Relaxed structures from a DFT study of these cases:
- bulk wurtzite Al0.67Sc0.33N; ordered alloy with zigzag chains of the rarer cation, stress-free
- bulk fcc Ir; stress-free
- a shorted capacitor of wurtzite Al0.67Sc0.33N (0001) between Ir(110) electrodes; 8 cation planes thick, ordered alloy with zigzag chains of the rarer cation, fcc Ir strained to fit the film, abrupt single-domain model

They can include metastable forms, forms that only their symmetry keeps from distorting, and reference structures, such as a clean host or a free molecule. Many lattices were held, and may come from another functional. Learned potentials proposed many of the starting structures, and made any amorphous part.

An electrode's bulk crystal (Ir), relaxed in r2SCAN+rVV10 with the lattice free:
{"group": "Fm-3m", "cell": {"a": 3.847}, "sites": [["Ir", "4a", 0, 0, 0]]}

A periodic stack of film and electrode (48 Al, 56 Ir, 72 N and 24 Sc atoms), relaxed in r2SCAN+rVV10 with its third lattice vector free:
200
Lattice="5.6364 0 0 -2.8182 14.7152 0 -1.4669 -4.2646 29.8637" pbc="T T T"
Al 2.801 1.665 0.095
Al -0.023 13.101 0.11
N 0.116 6.739 1.828
N 2.93 7.997 1.832
N 2.907 1.857 1.949
N 0.094 3.178 1.868
N 2.905 11.575 1.884
N 0.08 12.912 1.965
N 5.445 0.021 2.078
N 2.681 4.91 2.097
N -0.144 9.843 2.09
Sc 1.918 0.027 2.311
Sc -0.865 4.965 2.367
Al -0.94 8.155 2.439
Sc 1.948 9.781 2.35
Al 4.687 1.718 2.478
Al 1.854 3.261 2.524
Al 1.877 6.592 2.451
Al -0.968 11.494 2.524
Al 1.866 13.039 2.482
N 1.789 6.71 4.34
N -1.03 8.038 4.331
N 4.612 1.819 4.364
N 1.78 3.157 4.393
N -1.038 11.596 4.393
N 1.795 12.939 4.369
N -0.789 4.936 4.545
N 2.027 9.814 4.543
N 2.016 0.022 4.572
Sc -0.07 0.021 4.824
Sc 2.758 4.934 4.842
Sc -0.062 9.816 4.832
Al 2.829 1.7 4.941
Al 0.017 6.611 4.942
Al 2.837 8.142 4.94
Al 0.009 13.055 4.937
Al 0.004 3.255 4.961
Al 2.821 11.497 4.956
N 2.905 1.807 6.832
N 0.079 3.153 6.842
N 0.093 6.713 6.823
N 2.913 8.042 6.825
N -2.741 11.601 6.842
N 0.083 12.949 6.829
N -0.155 0.021 7.022
N 2.676 4.929 7.03
N -0.145 9.825 7.021
Sc 1.936 0.02 7.288
Sc -0.873 4.933 7.326
Sc 1.939 9.821 7.316
Al 4.68 1.701 7.416
Al 1.862 3.247 7.411
Al 1.866 6.607 7.415
Al -0.948 8.15 7.418
Al -0.955 11.505 7.407
Al 1.859 13.056 7.41
N -1.028 1.8 9.304
N 1.784 3.143 9.295
N 1.784 6.709 9.296
N -1.025 8.049 9.303
N -1.029 11.605 9.296
N 1.787 12.957 9.298
N 2.013 0.019 9.498
N -0.795 4.928 9.515
N 2.015 9.828 9.508
Sc -0.071 0.018 9.792
Sc 2.745 4.923 9.78
Sc -0.072 9.832 9.803
Al 2.825 1.702 9.871
Al 0.013 3.241 9.895
Al 0.015 6.609 9.9
Al 2.83 8.143 9.878
Al -2.809 11.514 9.875
Al 0.007 13.054 9.874
N 2.906 1.808 11.747
N 2.912 8.038 11.75
N 0.092 3.139 11.786
N 0.097 6.712 11.788
N -2.733 11.615 11.756
N 0.085 12.954 11.757
N -0.148 0.013 12.024
N 2.666 4.924 11.957
N -0.149 9.84 12.024
Sc 1.97 0.029 12.245
Sc 1.975 9.821 12.24
Sc -0.885 4.925 12.252
Al 4.666 -1.689 12.365
Al -0.975 1.714 12.364
Al 1.879 3.242 12.364
Al 1.884 6.607 12.368
Al -0.97 8.136 12.367
Al -0.971 11.543 12.366
N -1.067 1.82 14.247
N 1.816 3.129 14.246
N 1.821 6.723 14.248
N -1.062 8.032 14.247
N 4.572 -1.818 14.254
N -1.065 11.669 14.254
N 2.065 0.025 14.444
N -0.8 4.926 14.435
N 2.07 9.825 14.426
Sc -0.06 0.009 14.575
Sc -0.052 9.843 14.569
Al 0.028 3.234 14.773
Sc 2.732 4.925 14.792
Al 0.031 6.617 14.771
Al 2.819 -1.648 14.86
Al 2.818 1.689 14.913
Al 2.822 8.167 14.913
Al -2.819 11.495 14.859
N -0.215 0.01 16.615
N 0.116 3.118 16.621
N 0.118 6.729 16.618
N -0.207 9.843 16.603
N 2.884 -1.787 16.809
N -2.755 11.631 16.808
N 2.878 1.79 16.891
N -2.751 8.073 16.891
Sc -0.821 4.926 17.047
N 2.668 4.929 16.969
Al -0.956 -1.537 17.224
Al -0.883 1.659 17.164
Al -0.871 8.196 17.159
Al -0.958 11.382 17.21
Sc 1.756 -0.065 17.338
Sc 1.745 9.917 17.369
Al 1.769 3.256 17.494
Al 1.773 6.603 17.483
Ir 0.231 -2.508 19.174
Ir 3.048 -2.383 19.166
Ir 3.058 1.376 19.224
Ir 3.004 4.937 19.229
Ir -2.577 8.429 19.225
Ir 0.264 1.337 19.34
Ir 0.263 8.47 19.339
Ir 0.269 4.916 19.387
Ir -1.124 -0.553 20.537
Ir 1.634 -0.567 20.502
Ir -1.116 10.373 20.529
Ir 1.627 10.381 20.499
Ir -1.131 3.13 20.682
Ir 1.627 3.097 20.672
Ir -1.112 6.704 20.7
Ir 1.61 6.733 20.694
Ir 0.258 -2.471 21.814
Ir 3.08 -2.438 21.796
Ir 3.079 1.229 21.877
Ir -2.574 4.922 21.95
Ir -2.559 8.6 21.889
Ir 0.252 1.229 22.027
Ir 0.246 8.597 22.032
Ir 0.257 4.912 22.101
Ir -1.164 -0.65 23.282
Ir 1.677 -0.646 23.286
Ir -1.172 10.464 23.287
Ir 1.681 10.452 23.303
Ir -1.186 3.062 23.355
Ir 1.683 3.054 23.354
Ir -1.176 6.772 23.381
Ir 1.68 6.773 23.37
Ir 0.246 -2.454 24.74
Ir 3.072 -2.46 24.689
Ir 0.242 1.213 24.698
Ir 3.079 1.205 24.738
Ir 0.247 8.619 24.717
Ir -2.58 4.911 24.76
Ir 0.253 4.916 24.782
Ir -2.573 8.619 24.767
Ir 1.652 -0.605 26.041
Ir -1.146 -0.603 26.051
Ir 1.647 3.031 26.062
Ir -1.15 3.074 26.072
Ir 1.666 6.749 26.109
Ir -1.164 6.753 26.11
Ir -3.969 10.438 26.139
Ir -1.16 10.446 26.085
Ir 0.235 -2.376 27.416
Ir 3.065 -2.422 27.365
Ir 3.114 1.154 27.425
Ir 0.252 1.282 27.389
Ir -2.544 4.805 27.392
Ir -2.573 8.547 27.429
Ir 0.246 8.607 27.394
Ir 0.305 4.942 27.458
N 0.262 -1.271 29.185
N 0.36 2.305 29.237
N -2.565 7.511 29.221
N -2.456 3.902 29.273
N 3.084 -2.419 29.37
N 0.261 8.639 29.399
N -2.259 0.709 29.506
N 0.561 5.507 29.537
Sc -1.506 5.716 29.748
Sc 1.317 10.466 29.673
N 0.522 -4.238 29.839
Al -1.46 -0.985 29.84
Sc 1.317 0.511 29.77
Al -1.424 2.395 29.796
Al 1.391 3.814 29.803
Al 1.352 7.202 29.857
